Relaxed structures: Cmcm HfSi2(010) on Pbam PbZrO3(001)

10 cells of HfSi2(010) on 2 of PbZrO3(001), with [10-3] along [100]; the film is strained by +2.4% and +2.1% in the plane and −1.5% along its normal. The learned potential PET-MAD placed the film on the substrate, for up to three pairs of terminations. DFT then relaxed up to 6 Å on each side of the interface, with the rest of the substrate held and the rest of the film rigid, and the same atoms of each slab alone.

The interface (40 Hf, 144 O, 48 Pb, 80 Si and 48 Zr atoms), relaxed in r2SCAN+rVV10:
360
Lattice="11.761 0 0 0 11.8044 0 0 0 50.4" pbc="T T F"
Pb 1.123 1.361 6.729
Pb 7.004 1.361 6.729
Pb 4.069 4.543 6.737
Pb 9.95 4.543 6.737
Pb 1.805 7.257 6.745
Pb 7.685 7.257 6.745
Pb 4.75 10.448 6.744
Pb 10.63 10.448 6.744
O 4.814 0.945 6.868
O 10.695 0.945 6.868
O 1.878 4.953 6.869
O 7.758 4.953 6.869
O 3.997 6.843 6.87
O 9.878 6.843 6.87
O 1.06 10.867 6.869
O 6.94 10.867 6.869
O 0.334 2.697 8.549
O 6.214 2.697 8.549
O 3.272 3.201 8.548
O 9.153 3.201 8.548
O 2.614 8.608 8.549
O 8.494 8.608 8.549
O 5.556 9.095 8.544
O 11.436 9.095 8.544
Zr 4.384 1.483 8.834
Zr 10.265 1.483 8.834
Zr 1.443 4.419 8.835
Zr 7.323 4.419 8.835
Zr 4.435 7.383 8.834
Zr 10.315 7.383 8.834
Zr 1.496 10.324 8.834
Zr 7.376 10.324 8.834
O 5.875 5.896 8.902
O 11.756 5.896 8.902
O 2.944 11.802 8.905
O 8.825 11.802 8.905
O 2.935 5.903 9.373
O 8.816 5.903 9.373
O 5.878 11.8 9.374
O 11.758 11.8 9.374
Pb 1.174 1.439 10.909
Pb 7.054 1.439 10.909
O 4.551 1.85 10.897
O 10.432 1.85 10.897
O 1.608 4.05 10.897
O 7.488 4.05 10.897
Pb 4.113 4.468 10.91
Pb 9.993 4.468 10.91
Pb 1.763 7.347 10.911
Pb 7.644 7.347 10.911
O 4.275 7.749 10.897
O 10.155 7.749 10.897
O 1.337 9.956 10.897
O 7.217 9.956 10.897
Pb 4.701 10.369 10.911
Pb 10.581 10.369 10.911
O 0 0 12.561
O 5.88 0 12.561
O 2.94 5.902 12.561
O 8.821 5.902 12.561
O 2.94 0 12.768
O 8.821 0 12.768
O 0 5.902 12.768
O 5.88 5.902 12.768
Zr 4.36 1.469 12.949
Zr 10.241 1.469 12.949
Zr 1.42 4.433 12.949
Zr 7.301 4.433 12.949
Zr 4.46 7.371 12.949
Zr 10.341 7.371 12.949
Zr 1.52 10.335 12.949
Zr 7.401 10.335 12.949
O 0.182 2.816 13.214
O 6.062 2.816 13.214
O 3.122 3.086 13.214
O 9.002 3.086 13.214
O 2.759 8.718 13.214
O 8.639 8.718 13.214
O 5.699 8.989 13.214
O 11.579 8.989 13.214
O 4.705 1.11 15
O 10.585 1.11 15
Pb 1.231 1.52 15
Pb 7.112 1.52 15
Pb 4.172 4.382 15
Pb 10.052 4.382 15
O 1.764 4.792 15
O 7.645 4.792 15
O 4.116 7.013 15
O 9.997 7.013 15
Pb 1.709 7.422 15
Pb 7.589 7.422 15
Pb 4.649 10.284 15
Pb 10.53 10.284 15
O 1.176 10.694 15
O 7.056 10.694 15
O 0.182 2.816 16.786
O 6.062 2.816 16.786
O 3.122 3.086 16.786
O 9.002 3.086 16.786
O 2.759 8.718 16.786
O 8.639 8.718 16.786
O 5.699 8.989 16.786
O 11.579 8.989 16.786
Zr 4.36 1.469 17.051
Zr 10.241 1.469 17.051
Zr 1.42 4.433 17.051
Zr 7.301 4.433 17.051
Zr 4.46 7.371 17.051
Zr 10.341 7.371 17.051
Zr 1.52 10.335 17.051
Zr 7.401 10.335 17.051
O 2.94 0 17.232
O 8.821 0 17.232
O 0 5.902 17.232
O 5.88 5.902 17.232
O 0 0 17.439
O 5.88 0 17.439
O 2.94 5.902 17.439
O 8.821 5.902 17.439
Pb 1.189 1.45 19.096
Pb 7.069 1.45 19.096
O 4.562 1.858 19.096
O 10.443 1.858 19.096
O 1.622 4.045 19.096
O 7.502 4.045 19.096
Pb 4.129 4.452 19.096
Pb 10.009 4.452 19.096
Pb 1.752 7.352 19.096
Pb 7.632 7.352 19.096
O 4.259 7.76 19.096
O 10.139 7.76 19.096
O 1.319 9.947 19.096
O 7.199 9.947 19.096
Pb 4.692 10.354 19.096
Pb 10.572 10.354 19.096
O 0 0 20.754
O 5.88 0 20.754
O 2.94 5.902 20.754
O 8.821 5.902 20.754
O 2.94 0 20.961
O 8.821 0 20.961
O 0 5.902 20.961
O 5.88 5.902 20.961
Zr 4.36 1.469 21.142
Zr 10.241 1.469 21.142
Zr 1.42 4.433 21.142
Zr 7.301 4.433 21.142
Zr 4.46 7.371 21.142
Zr 10.341 7.371 21.142
Zr 1.52 10.335 21.142
Zr 7.401 10.335 21.142
O 0.182 2.816 21.407
O 6.062 2.816 21.407
O 3.122 3.086 21.407
O 9.002 3.086 21.407
O 2.759 8.718 21.407
O 8.639 8.718 21.407
O 5.699 8.989 21.407
O 11.579 8.989 21.407
O 4.705 1.11 23.193
O 10.585 1.11 23.193
Pb 1.231 1.52 23.193
Pb 7.112 1.52 23.193
Pb 4.172 4.382 23.193
Pb 10.052 4.382 23.193
O 1.764 4.792 23.193
O 7.645 4.792 23.193
O 4.116 7.013 23.193
O 9.997 7.013 23.193
Pb 1.709 7.422 23.193
Pb 7.589 7.422 23.193
Pb 4.649 10.284 23.193
Pb 10.53 10.284 23.193
O 1.176 10.694 23.193
O 7.056 10.694 23.193
O 3.135 3.063 24.937
O 8.697 8.728 24.944
O 5.763 8.95 24.879
O 0.207 2.797 25.029
O 6.04 2.81 25.018
O 2.767 8.758 25.023
O 9.058 3.175 25.106
O 11.509 9.006 25.124
Zr 4.383 1.462 25.248
Zr 7.248 4.471 25.229
Zr 10.296 7.303 25.246
Zr 4.451 7.428 25.243
Zr 7.415 10.315 25.213
O 2.856 0.043 25.284
Zr 10.311 1.468 25.307
Zr 1.448 4.407 25.254
Zr 1.504 10.378 25.278
O 11.721 5.803 25.397
O 5.82 5.881 25.356
O 8.841 11.79 25.403
O 8.777 5.908 25.538
O 2.994 5.873 25.61
O 5.82 11.7 25.573
O 11.661 11.749 25.576
Pb 10.487 10.255 26.971
Pb 9.868 4.412 27.071
Pb 4.228 4.559 27.079
Pb 4.589 10.464 27.113
O 7.478 9.81 27.24
O 4.07 1.441 27.317
O 1.845 3.942 27.301
O 7.464 4.228 27.339
O 10.164 7.477 27.343
O 4.694 7.844 27.264
Pb 7.273 1.465 27.373
O 10.232 1.921 27.368
Pb 1.588 7.338 27.385
O 1.131 10.117 27.377
Pb 1.737 1.653 27.59
Pb 7.571 7.496 27.565
O 3.2 5.995 28.526
O 5.956 11.587 28.531
O 8.415 0.574 29.305
O 6.18 2.387 29.297
O 0.582 6.185 29.291
Zr 10.395 6.92 29.332
Zr 4.38 7.748 29.286
Zr 7.688 10.404 29.252
Zr 4.513 0.975 29.435
Zr 10.338 2.053 29.438
Zr 6.845 4.373 29.353
O 2.388 8.44 29.368
Zr 0.948 10.361 29.449
Zr 2.038 4.535 29.456
O 8.667 5.732 29.48
O 8.943 8.72 29.518
O 11.379 0.207 29.605
O 3.281 2.771 29.606
O 0.241 3.308 29.631
O 5.644 6.076 29.586
O 6.004 9.114 29.612
O 2.755 11.439 29.566
O 8.602 3.178 29.879
O 11.539 8.645 29.868
Hf 7.496 1.574 31.027
Hf 1.409 7.537 31.061
Hf 8.745 4.942 31.505
Hf 9.777 8.749 31.529
Hf 3.752 2.81 31.708
Hf 0.217 3.785 31.735
Hf 5.063 6.09 31.702
Hf 6.031 9.729 31.662
Hf 2.852 10.984 31.702
Hf 10.948 0.229 31.751
Si 5.114 0.481 32.029
Si 2.573 5.14 32.064
Si 3.797 8.455 32.146
Si 8.464 10.976 32.077
Si 6.247 3.828 32.173
Si 10.905 6.278 32.158
Si 7.418 7.372 32.232
Si 1.516 1.474 32.333
Si 9.784 2.524 32.301
Si 0.454 9.825 32.289
Si 7.995 3.233 33.697
Si 0.9 5.652 33.733
Si 6.764 11.565 33.679
Si 3.336 0.916 33.802
Si 4.413 4.457 33.782
Si 9.191 6.843 33.757
Si 5.605 7.954 33.787
Si 2.15 9.158 33.806
Si 10.299 10.346 33.795
Si 11.499 2.056 33.901
Hf 5.657 2.108 34.522
Hf 6.826 5.605 34.502
Hf 3.252 6.798 34.528
Hf 11.531 8.006 34.52
Hf 7.958 9.187 34.52
Hf 9.121 0.888 34.555
Hf 2.094 3.284 34.561
Hf 10.317 4.454 34.558
Hf 4.464 10.339 34.568
Hf 0.934 11.5 34.559
Si 5.036 0.317 36.62
Si 10.917 0.316 36.613
Si 1.508 1.497 36.62
Si 7.389 1.496 36.613
Si 3.861 2.676 36.613
Si 9.741 2.677 36.62
Si 0.332 3.857 36.613
Si 6.213 3.858 36.62
Si 2.684 5.038 36.62
Si 8.565 5.037 36.613
Si 5.037 6.218 36.613
Si 10.917 6.219 36.62
Si 1.508 7.398 36.613
Si 7.389 7.399 36.62
Si 3.86 8.58 36.62
Si 9.741 8.579 36.613
Si 0.332 9.76 36.62
Si 6.213 9.759 36.613
Si 2.685 10.94 36.613
Si 8.565 10.941 36.62
Hf 3.27 0.906 38.699
Hf 11.502 2.086 38.699
Hf 7.974 3.267 38.699
Hf 4.446 4.447 38.699
Hf 0.918 5.628 38.699
Hf 9.15 6.808 38.699
Hf 5.622 7.988 38.699
Hf 2.094 9.169 38.699
Hf 10.326 10.349 38.699
Hf 6.798 11.53 38.699
Si 9.151 0.906 39.429
Si 5.622 2.086 39.429
Si 2.094 3.267 39.429
Si 10.327 4.447 39.429
Si 6.798 5.628 39.429
Si 3.27 6.808 39.429
Si 11.503 7.989 39.429
Si 7.975 9.169 39.429
Si 4.446 10.349 39.429
Si 0.918 11.53 39.429
Si 10.914 0.315 40.998
Si 7.386 1.495 40.998
Si 3.858 2.676 40.998
Si 0.33 3.856 40.998
Si 8.562 5.037 40.998
Si 5.034 6.217 40.998
Si 1.506 7.397 40.998
Si 9.738 8.578 40.998
Si 6.21 9.758 40.998
Si 2.682 10.939 40.998
Hf 5.033 0.315 41.609
Hf 1.505 1.495 41.609
Hf 9.737 2.675 41.609
Hf 6.209 3.856 41.609
Hf 2.681 5.036 41.609
Hf 10.914 6.217 41.609
Hf 7.385 7.397 41.609
Hf 3.857 8.578 41.609
Hf 0.329 9.758 41.609
Hf 8.561 10.939 41.609
Si 3.267 0.909 43.728
Si 9.158 0.905 43.729
Si 5.629 2.086 43.729
Si 11.5 2.089 43.728
Si 2.101 3.266 43.729
Si 7.971 3.27 43.728
Si 10.334 4.447 43.729
Si 4.443 4.45 43.728
Si 0.915 5.631 43.728
Si 6.805 5.627 43.729
Si 3.277 6.808 43.729
Si 9.148 6.811 43.728
Si 5.619 7.992 43.728
Si 11.51 7.988 43.729
Si 2.091 9.172 43.728
Si 7.982 9.168 43.729
Si 4.453 10.349 43.729
Si 10.324 10.352 43.728
Si 0.925 11.529 43.729
Si 6.795 11.533 43.728

The strained slab of Cmcm HfSi2(010) alone (40 Hf and 80 Si atoms), relaxed in r2SCAN+rVV10:
120
Lattice="11.761 0 0 0 11.8044 0 0 0 25.6" pbc="T T F"
Si 9.18 0.941 6.043
Si 2.12 3.304 6.05
Si 11.53 8.025 6.044
Si 6.828 5.662 6.051
Si 4.474 10.386 6.054
Hf 3.298 0.943 6.696
Hf 11.53 2.121 6.696
Hf 8.004 3.3 6.695
Hf 4.474 4.483 6.698
Hf 0.945 5.666 6.694
Hf 9.18 6.844 6.697
Hf 5.651 8.023 6.696
Hf 2.121 9.204 6.697
Hf 10.355 10.386 6.694
Hf 6.828 11.566 6.697
Si 5.651 2.122 7.339
Si 10.355 4.483 7.338
Si 3.298 6.844 7.339
Si 8.003 9.205 7.339
Si 0.946 11.566 7.339
Si 10.802 0.397 8.674
Si 7.556 1.486 8.675
Si 3.746 2.758 8.675
Si 0.5 3.847 8.673
Si 8.45 5.119 8.673
Si 5.204 6.208 8.675
Si 1.394 7.48 8.675
Si 9.908 8.569 8.674
Si 6.098 9.841 8.674
Si 2.852 10.93 8.674
Hf 5.089 0.427 9.579
Hf 1.508 1.456 9.579
Hf 9.794 2.789 9.579
Hf 6.213 3.817 9.579
Hf 2.737 5.149 9.579
Hf 10.917 6.178 9.579
Hf 7.441 7.51 9.579
Hf 3.861 8.539 9.579
Hf 0.385 9.871 9.579
Hf 8.565 10.899 9.579
Si 3.299 0.941 11.641
Si 9.18 0.942 11.648
Si 5.651 2.123 11.648
Si 11.532 2.122 11.641
Si 2.123 3.303 11.648
Si 8.004 3.302 11.641
Si 4.476 4.482 11.641
Si 10.356 4.484 11.648
Si 0.947 5.663 11.641
Si 6.827 5.664 11.648
Si 3.299 6.844 11.648
Si 9.18 6.843 11.641
Si 5.652 8.024 11.641
Si 11.532 8.025 11.648
Si 2.123 9.204 11.641
Si 8.004 9.205 11.648
Si 4.475 10.386 11.648
Si 10.356 10.385 11.641
Si 0.947 11.566 11.648
Si 6.828 11.565 11.641
Hf 10.941 0.351 13.727
Hf 7.413 1.531 13.727
Hf 3.885 2.712 13.727
Hf 0.356 3.892 13.727
Hf 8.589 5.073 13.727
Hf 5.061 6.253 13.727
Hf 1.532 7.434 13.727
Hf 9.765 8.614 13.727
Hf 6.237 9.794 13.727
Hf 2.709 10.975 13.727
Si 5.061 0.351 14.458
Si 1.533 1.532 14.458
Si 9.766 2.712 14.458
Si 6.237 3.892 14.458
Si 2.709 5.073 14.458
Si 10.942 6.253 14.458
Si 7.413 7.434 14.458
Si 3.885 8.614 14.458
Si 0.357 9.794 14.458
Si 8.589 10.975 14.458
Si 3.297 0.941 16.026
Si 11.529 2.121 16.026
Si 8.001 3.301 16.026
Si 4.473 4.482 16.026
Si 0.944 5.662 16.026
Si 9.177 6.843 16.026
Si 5.649 8.023 16.026
Si 2.12 9.204 16.026
Si 10.353 10.384 16.026
Si 6.825 11.564 16.026
Hf 9.176 0.94 16.637
Hf 5.648 2.121 16.637
Hf 2.119 3.301 16.637
Hf 10.352 4.481 16.637
Hf 6.824 5.662 16.637
Hf 3.296 6.842 16.637
Hf 11.528 8.023 16.637
Hf 8 9.203 16.637
Hf 4.472 10.384 16.637
Hf 0.943 11.564 16.637
Si 5.068 0.351 18.757
Si 10.938 0.354 18.757
Si 1.54 1.531 18.757
Si 7.41 1.535 18.757
Si 3.882 2.715 18.757
Si 9.773 2.712 18.757
Si 0.354 3.895 18.757
Si 6.244 3.892 18.757
Si 2.716 5.072 18.757
Si 8.586 5.076 18.757
Si 5.058 6.256 18.757
Si 10.949 6.253 18.757
Si 1.53 7.437 18.757
Si 7.42 7.433 18.757
Si 3.892 8.614 18.757
Si 9.762 8.617 18.757
Si 0.364 9.794 18.757
Si 6.234 9.798 18.757
Si 2.706 10.978 18.757
Si 8.597 10.975 18.757

The interface (40 Hf, 144 O, 48 Pb, 80 Si and 48 Zr atoms), relaxed in r2SCAN+rVV10:
360
Lattice="11.761 0 0 0 11.8044 0 0 0 50.4" pbc="T T F"
Pb 0.816 1.592 6.633
Pb 6.697 1.592 6.633
Pb 3.758 4.315 6.632
Pb 9.639 4.315 6.632
O 4.185 7.847 6.937
O 10.066 7.847 6.937
O 1.24 9.854 6.936
O 7.12 9.854 6.936
Pb 1.85 7.668 6.975
Pb 7.73 7.668 6.975
Pb 4.792 10.034 6.969
Pb 10.672 10.034 6.969
O 4.606 2.264 7.099
O 10.486 2.264 7.099
O 1.671 3.641 7.099
O 7.551 3.641 7.099
O 0.28 0.316 8.526
O 6.161 0.316 8.526
O 3.228 5.578 8.531
O 9.108 5.578 8.531
O 0.258 6.092 8.768
O 6.138 6.092 8.768
O 3.192 11.617 8.764
O 9.073 11.617 8.764
Zr 4.489 7.271 8.902
Zr 10.369 7.271 8.902
Zr 1.544 10.436 8.901
Zr 7.425 10.436 8.901
Zr 4.364 1.495 9.037
Zr 10.244 1.495 9.037
Zr 1.427 4.406 9.036
Zr 7.307 4.406 9.036
O 2.529 8.52 9.042
O 8.41 8.52 9.042
O 5.467 9.186 9.041
O 11.347 9.186 9.041
O 2.973 2.888 9.543
O 8.853 2.888 9.543
O 0.034 3.013 9.541
O 5.915 3.013 9.541
O 4.71 1.018 11.045
O 10.591 1.018 11.045
Pb 1.242 1.542 11.024
Pb 7.123 1.542 11.024
Pb 4.179 4.365 11.024
Pb 10.06 4.365 11.024
O 1.774 4.884 11.046
O 7.654 4.884 11.046
O 4.12 7.146 10.966
O 10.001 7.146 10.966
Pb 1.685 7.46 11.034
Pb 7.566 7.46 11.034
Pb 4.629 10.252 11.036
Pb 10.509 10.252 11.036
O 1.182 10.557 10.965
O 7.062 10.557 10.965
O 0.182 2.816 12.807
O 6.062 2.816 12.807
O 3.122 3.086 12.807
O 9.002 3.086 12.807
O 2.759 8.718 12.807
O 8.639 8.718 12.807
O 5.699 8.989 12.807
O 11.579 8.989 12.807
Zr 4.36 1.469 13.073
Zr 10.241 1.469 13.073
Zr 1.42 4.433 13.073
Zr 7.301 4.433 13.073
Zr 4.46 7.371 13.073
Zr 10.341 7.371 13.073
Zr 1.52 10.335 13.073
Zr 7.401 10.335 13.073
O 2.94 0 13.253
O 8.821 0 13.253
O 0 5.902 13.253
O 5.88 5.902 13.253
O 0 0 13.46
O 5.88 0 13.46
O 2.94 5.902 13.46
O 8.821 5.902 13.46
Pb 1.189 1.45 15.118
Pb 7.069 1.45 15.118
O 4.562 1.858 15.118
O 10.443 1.858 15.118
O 1.622 4.045 15.118
O 7.502 4.045 15.118
Pb 4.129 4.452 15.118
Pb 10.009 4.452 15.118
Pb 1.752 7.352 15.118
Pb 7.632 7.352 15.118
O 4.259 7.76 15.118
O 10.139 7.76 15.118
O 1.319 9.947 15.118
O 7.199 9.947 15.118
Pb 4.692 10.354 15.118
Pb 10.572 10.354 15.118
O 0 0 16.776
O 5.88 0 16.776
O 2.94 5.902 16.776
O 8.821 5.902 16.776
O 2.94 0 16.983
O 8.821 0 16.983
O 0 5.902 16.983
O 5.88 5.902 16.983
Zr 4.36 1.469 17.163
Zr 10.241 1.469 17.163
Zr 1.42 4.433 17.163
Zr 7.301 4.433 17.163
Zr 4.46 7.371 17.163
Zr 10.341 7.371 17.163
Zr 1.52 10.335 17.163
Zr 7.401 10.335 17.163
O 0.182 2.816 17.429
O 6.062 2.816 17.429
O 3.122 3.086 17.429
O 9.002 3.086 17.429
O 2.759 8.718 17.429
O 8.639 8.718 17.429
O 5.699 8.989 17.429
O 11.579 8.989 17.429
O 4.705 1.11 19.215
O 10.585 1.11 19.215
Pb 1.231 1.52 19.215
Pb 7.112 1.52 19.215
Pb 4.172 4.382 19.215
Pb 10.052 4.382 19.215
O 1.764 4.792 19.215
O 7.645 4.792 19.215
O 4.116 7.013 19.215
O 9.997 7.013 19.215
Pb 1.709 7.422 19.215
Pb 7.589 7.422 19.215
Pb 4.649 10.284 19.215
Pb 10.53 10.284 19.215
O 1.176 10.694 19.215
O 7.056 10.694 19.215
O 0.182 2.816 21
O 6.062 2.816 21
O 3.122 3.086 21
O 9.002 3.086 21
O 2.759 8.718 21
O 8.639 8.718 21
O 5.699 8.989 21
O 11.579 8.989 21
Zr 4.36 1.469 21.266
Zr 10.241 1.469 21.266
Zr 1.42 4.433 21.266
Zr 7.301 4.433 21.266
Zr 4.46 7.371 21.266
Zr 10.341 7.371 21.266
Zr 1.52 10.335 21.266
Zr 7.401 10.335 21.266
O 2.94 0 21.446
O 8.821 0 21.446
O 0 5.902 21.446
O 5.88 5.902 21.446
O 0 0 21.653
O 5.88 0 21.653
O 2.94 5.902 21.653
O 8.821 5.902 21.653
Pb 1.189 1.45 23.311
Pb 7.069 1.45 23.311
O 4.562 1.858 23.311
O 10.443 1.858 23.311
O 1.622 4.045 23.311
O 7.502 4.045 23.311
Pb 4.129 4.452 23.311
Pb 10.009 4.452 23.311
Pb 1.752 7.352 23.311
Pb 7.632 7.352 23.311
O 4.259 7.76 23.311
O 10.139 7.76 23.311
O 1.319 9.947 23.311
O 7.199 9.947 23.311
Pb 4.692 10.354 23.311
Pb 10.572 10.354 23.311
O 0 0 24.969
O 5.88 0 24.969
O 2.94 5.902 24.969
O 8.821 5.902 24.969
O 8.785 0.003 25.183
O 0.074 5.918 25.188
O 5.878 5.939 25.222
O 2.979 11.745 25.24
Zr 10.194 1.485 25.34
Zr 1.469 4.375 25.349
Zr 7.319 4.471 25.34
Zr 10.367 7.37 25.327
Zr 4.348 1.454 25.365
Zr 4.427 7.41 25.386
Zr 1.478 10.332 25.402
Zr 7.356 10.327 25.356
O 0.179 2.776 25.545
O 5.596 9.052 25.536
O 6.084 2.817 25.603
O 3.069 2.997 25.59
O 8.999 3.109 25.569
O 2.652 8.651 25.562
O 8.626 8.674 25.57
O 11.622 8.931 25.658
Pb 1.541 7.259 27.144
Pb 1.085 1.516 27.316
Pb 7.17 1.6 27.258
O 10.201 6.833 27.34
Pb 7.575 7.469 27.272
O 4.83 1.006 27.401
O 1.612 4.688 27.424
O 7.769 4.849 27.383
O 7.004 10.376 27.422
O 10.488 1.298 27.453
Pb 4.413 4.417 27.489
Pb 10.073 4.488 27.502
O 3.942 7.16 27.48
Pb 10.264 10.355 27.484
Pb 4.705 10.461 27.519
O 1.257 10.863 27.469
O 6.119 3.08 28.631
O 8.87 8.696 28.644
Zr 10.586 7.455 29.345
O 3.465 3.293 29.373
Zr 1.503 4.087 29.387
Zr 7.254 4.825 29.445
O 11.326 9.433 29.406
O 9.115 11.288 29.435
Zr 9.79 1.445 29.474
O 5.289 5.535 29.481
Zr 7.432 9.892 29.529
Zr 4.947 1.617 29.552
O 11.66 2.793 29.603
O 0.157 5.851 29.614
Zr 3.875 7.455 29.558
Zr 1.519 10.927 29.556
O 3.143 0.42 29.74
O 8.594 3.15 29.659
O 8.887 6.194 29.714
O 5.675 8.526 29.662
O 2.534 9.084 29.707
O 6.243 11.706 29.724
O 11.55 0.245 30.001
O 2.711 5.742 30.051
Hf 10.438 10.455 31.143
Hf 4.322 4.632 31.188
Hf 11.683 2.026 31.624
Hf 0.96 5.849 31.654
Hf 8.009 3.18 31.801
Hf 8.963 6.807 31.766
Hf 5.785 8.071 31.811
Hf 6.689 11.711 31.819
Hf 3.156 0.87 31.85
Hf 2.119 9.124 31.87
Si 8.046 9.371 32.129
Si 5.506 2.237 32.159
Si 11.4 8.061 32.186
Si 9.191 0.916 32.29
Si 2.083 3.359 32.278
Si 10.362 4.462 32.33
Si 6.726 5.538 32.263
Si 3.392 6.923 32.415
Si 4.453 10.367 32.437
Si 0.961 11.417 32.418
Si 10.937 0.321 33.819
Si 3.846 2.739 33.847
Si 9.705 8.654 33.784
Si 7.353 1.552 33.89
Si 0.367 3.929 33.871
Si 8.551 5.038 33.892
Si 5.09 6.249 33.925
Si 1.479 7.438 33.916
Si 6.277 9.806 33.907
Si 2.681 10.95 34.016
Hf 9.769 2.694 34.614
Hf 6.195 3.886 34.639
Hf 2.711 5.093 34.633
Hf 10.898 6.275 34.631
Hf 8.596 10.999 34.632
Hf 5.038 0.371 34.674
Hf 1.499 1.543 34.672
Hf 7.409 7.426 34.676
Hf 3.878 8.591 34.674
Hf 0.301 9.781 34.669
Si 3.275 0.945 36.725
Si 9.155 0.946 36.732
Si 5.627 2.127 36.732
Si 11.508 2.126 36.725
Si 2.098 3.307 36.732
Si 7.979 3.306 36.725
Si 4.451 4.486 36.725
Si 10.331 4.487 36.732
Si 0.923 5.667 36.725
Si 6.803 5.668 36.732
Si 3.275 6.848 36.732
Si 9.155 6.847 36.725
Si 5.627 8.028 36.725
Si 11.507 8.029 36.732
Si 2.099 9.208 36.725
Si 7.979 9.209 36.732
Si 4.451 10.39 36.732
Si 10.331 10.389 36.725
Si 0.922 11.57 36.732
Si 6.803 11.569 36.725
Hf 10.917 0.355 38.811
Hf 7.388 1.535 38.811
Hf 3.86 2.716 38.811
Hf 0.332 3.896 38.811
Hf 8.565 5.077 38.811
Hf 5.036 6.257 38.811
Hf 1.508 7.437 38.811
Hf 9.741 8.618 38.811
Hf 6.212 9.798 38.811
Hf 2.684 10.979 38.811
Si 5.037 0.355 39.542
Si 1.508 1.535 39.542
Si 9.741 2.716 39.542
Si 6.213 3.896 39.542
Si 2.684 5.077 39.542
Si 10.917 6.257 39.542
Si 7.389 7.438 39.542
Si 3.861 8.618 39.542
Si 0.332 9.798 39.542
Si 8.565 10.979 39.542
Si 3.272 0.944 41.11
Si 11.505 2.125 41.11
Si 7.976 3.305 41.11
Si 4.448 4.486 41.11
Si 0.92 5.666 41.11
Si 9.152 6.846 41.11
Si 5.624 8.027 41.11
Si 2.096 9.207 41.11
Si 10.329 10.388 41.11
Si 6.8 11.568 41.11
Hf 9.152 0.944 41.721
Hf 5.623 2.125 41.721
Hf 2.095 3.305 41.721
Hf 10.328 4.485 41.721
Hf 6.799 5.666 41.721
Hf 3.271 6.846 41.721
Hf 11.504 8.027 41.721
Hf 7.975 9.207 41.721
Hf 4.447 10.388 41.721
Hf 0.919 11.568 41.721
Si 5.044 0.354 43.841
Si 10.914 0.358 43.841
Si 1.515 1.535 43.841
Si 7.386 1.538 43.841
Si 3.857 2.719 43.841
Si 9.748 2.715 43.841
Si 0.329 3.899 43.841
Si 6.22 3.896 43.841
Si 2.691 5.076 43.841
Si 8.562 5.08 43.841
Si 5.033 6.26 43.841
Si 10.924 6.257 43.841
Si 1.505 7.441 43.841
Si 7.396 7.437 43.841
Si 3.868 8.618 43.841
Si 9.738 8.621 43.841
Si 0.339 9.798 43.841
Si 6.21 9.802 43.841
Si 2.681 10.982 43.841
Si 8.572 10.979 43.841
